Relaxed structures: Cr(110) on Al2O3(100) (β-gallia structure)

The metal film is strained to fit the substrate, and the learned potential PET-MAD placed it. DFT then relaxed the substrate's upper half and the film's two nearest planes, with the rest of the film rigid.

The substrate's slab alone (24 Al and 36 O atoms), relaxed in r2SCAN+rVV10:
60
Lattice="0 5.6114 0 -8.7145 0 0 0 0 28.6479" pbc="T T F"
O -5.81 0.238 5.529
O -2.905 0.238 5.529
O 0 0.238 5.529
O -5.81 2.686 5.5
O -2.905 2.686 5.5
O 0 2.686 5.5
Al -7.262 1.467 5.748
Al -4.357 1.467 5.748
Al -1.452 1.467 5.748
Al -5.81 4.261 6.349
Al -2.905 4.261 6.349
Al 0 4.261 6.349
O -7.262 4.24 7.364
O -4.357 4.24 7.364
O -1.453 4.24 7.364
O -7.262 1.496 7.562
O -4.357 1.496 7.562
O -1.453 1.496 7.562
Al -5.81 1.459 8.522
Al -2.905 1.459 8.522
Al 0 1.459 8.522
Al -7.262 4.338 9.262
Al -4.357 4.338 9.262
Al -1.452 4.338 9.262
O -5.81 5.516 9.298
O -2.905 5.516 9.298
O 0 5.516 9.298
O -5.81 2.982 9.437
O -2.905 2.982 9.437
O 0 2.982 9.437
O -7.262 4.164 11.191
O -4.357 4.164 11.191
O -1.453 4.164 11.191
O -7.262 1.654 11.305
O -4.358 1.654 11.305
O -1.453 1.654 11.305
Al -5.81 2.824 11.384
Al -2.905 2.824 11.384
Al -0.001 2.824 11.384
Al -7.262 0.095 12.082
Al -4.357 0.095 12.082
Al -1.452 0.095 12.082
O -5.809 0.058 13.048
O -2.904 0.058 13.048
O 0 0.058 13.048
O -5.81 2.916 13.268
O -2.905 2.916 13.268
O -0.001 2.916 13.268
Al -7.263 2.897 14.28
Al -4.358 2.897 14.28
Al -1.453 2.897 14.28
Al -5.81 0.082 14.865
Al -2.905 0.082 14.865
Al 0 0.082 14.865
O -7.262 1.308 15.093
O -4.357 1.308 15.093
O -1.452 1.308 15.093
O -7.262 4.475 15.118
O -4.357 4.475 15.118
O -1.452 4.475 15.118

The strained film alone (32 Cr atoms), relaxed in r2SCAN+rVV10:
32
Lattice="0 5.6114 0 -8.7145 0 0 0 0 28.6479" pbc="T T F"
Cr -5.888 1.289 17.402
Cr -1.531 1.289 17.402
Cr -8.067 2.691 17.402
Cr -3.709 2.691 17.402
Cr -5.888 4.094 17.402
Cr -1.531 4.094 17.402
Cr -8.067 5.497 17.402
Cr -3.709 5.497 17.402
Cr -8.067 1.289 19.478
Cr -3.709 1.289 19.478
Cr -5.888 2.691 19.478
Cr -1.531 2.691 19.478
Cr -8.067 4.094 19.478
Cr -3.709 4.094 19.478
Cr -5.888 5.497 19.478
Cr -1.531 5.497 19.478
Cr -5.888 1.289 21.558
Cr -1.531 1.289 21.558
Cr -8.067 2.691 21.558
Cr -3.709 2.691 21.558
Cr -5.888 4.094 21.558
Cr -1.531 4.094 21.558
Cr -8.067 5.497 21.558
Cr -3.709 5.497 21.558
Cr -8.067 1.289 23.64
Cr -3.709 1.289 23.64
Cr -5.888 2.691 23.64
Cr -1.531 2.691 23.64
Cr -8.067 4.094 23.64
Cr -3.709 4.094 23.64
Cr -5.888 5.497 23.64
Cr -1.531 5.497 23.64
